Relaxed crystal structures

GeBO3 (R-3), relaxed in HSE06:
{"group": "R-3", "cell": {"a": 4.699, "c": 15.617}, "sites": [["Ge", "3a", 0, 0, 0], ["Ge", "3b", 0, 0, 0.5], ["B", "6c", 0, 0, 0.2339], ["O", "18f", 0.0212, 0.4005, 0.904]]}

NaGeBO3 (P63), relaxed in HSE06:
{"group": "P6_3", "cell": {"a": 4.878, "c": 10.339}, "sites": [["B", "2a", 0, 0, 0], ["Na", "2b", "1/3", "2/3", 0.1119], ["Ge", "2b", "2/3", "1/3", -0.09], ["O", "6c", 0.3057, 0.0583, 0.004]]}

LiGeBO3 (P63), relaxed in HSE06:
{"group": "P6_3", "cell": {"a": 4.74, "c": 8.952}, "sites": [["B", "2a", 0, 0, 0], ["Li", "2b", "1/3", "2/3", 0.0759], ["Ge", "2b", "2/3", "1/3", -0.1083], ["O", "6c", 0.3021, 0.0274, 0.0012]]}

CaGe2(BO3)2 (R-3), relaxed in HSE06:
{"group": "R-3", "cell": {"a": 4.79, "c": 24.348}, "sites": [["Ca", "3a", 0, 0, 0], ["Ge", "6c", 0, 0, 0.2289], ["B", "6c", 0, 0, 0.396], ["O", "18f", 0.0296, 0.628, 0.0612]]}

GeBO3 (P21/c), relaxed in HSE06:
{"group": "P2_1/n", "cell": {"a": 6.15, "b": 6.906, "c": 7.632, "beta": 107.14}, "sites": [["Ge", "4e", 0.3224, 0.0287, 0.0345], ["B", "4e", -0.048, 0.2588, -0.1241], ["O", "4e", 0.1688, 0.2073, -0.1187], ["O", "4e", 0.1532, -0.1791, 0.0054], ["O", "4e", 0.3397, 0.1012, 0.2583]]}

HgGe2(BO3)2 (P21/c), relaxed in HSE06:
{"group": "P2_1/c", "cell": {"a": 8.758, "b": 6.958, "c": 8.678, "beta": 121.31}, "sites": [["Hg", "2b", 0.5, 0, 0], ["Ge", "4e", -0.2052, 0.0591, 0.0252], ["B", "4e", -0.0465, 0.2396, -0.1367], ["O", "4e", -0.2029, 0.217, -0.1368], ["O", "4e", -0.1093, -0.1557, 0.0054], ["O", "4e", -0.0399, 0.1489, 0.2385]]}

HgAl2Ge2O6 (P-31m), relaxed in HSE06:
{"group": "P-31m", "cell": {"a": 4.827, "c": 8.458}, "sites": [["Al", "2c", "1/3", "2/3", 0], ["Hg", "1b", 0, 0, 0.5], ["Ge", "2e", 0, 0, 0.2013], ["O", "6k", 0.3444, 0, 0.123]]}

HgGe4Si3O12 (P63), relaxed in HSE06:
{"group": "P6_3", "cell": {"a": 8.647, "c": 12.475}, "sites": [["Hg", "2b", "1/3", "2/3", 0.2555], ["Ge", "2b", "1/3", "2/3", 0.0523], ["Ge", "2b", "1/3", "2/3", 0.4593], ["Ge", "2a", 0, 0, 0.1535], ["Ge", "2a", 0, 0, 0.3456], ["Si", "6c", 0.2918, 0.0021, 0.0019], ["O", "6c", 0.1568, -0.0541, 0.1042], ["O", "6c", 0.1872, -0.0067, -0.1087], ["O", "6c", 0.455, 0.2029, 0.0186], ["O", "6c", 0.3657, -0.1349, -0.0078]]}

CdGe4Si3O12 (P63), relaxed in HSE06:
{"group": "P6_3", "cell": {"a": 8.678, "c": 12.366}, "sites": [["Cd", "2b", "1/3", "2/3", 0.257], ["Ge", "2b", "1/3", "2/3", 0.0473], ["Ge", "2b", "1/3", "2/3", 0.4672], ["Ge", "2a", 0, 0, 0.1524], ["Ge", "2a", 0, 0, 0.3457], ["Si", "6c", 0.2916, 0.003, 0.0023], ["O", "6c", 0.15, -0.0622, 0.1024], ["O", "6c", 0.1999, 0.021, -0.1087], ["O", "6c", 0.4591, 0.1955, 0.0301], ["O", "6c", 0.3531, -0.1416, -0.0162]]}

HgGe2Si2O7 (P-1), relaxed in HSE06:
{"group": "P-1", "cell": {"a": 7.86, "b": 5.482, "c": 5.988, "alpha": 66.42, "beta": 102.93, "gamma": 73.38}, "sites": [["Hg", "1e", 0.5, 0.5, 0], ["Ge", "2i", 0.2495, 0.5504, 0.1985], ["Si", "2i", 0.1286, 0.0471, 0.3254], ["O", "1b", 0, 0, 0.5], ["O", "2i", 0.0037, 0.7556, -0.0149], ["O", "2i", 0.274, 0.7253, 0.3913], ["O", "2i", 0.2552, 0.2073, 0.41]]}
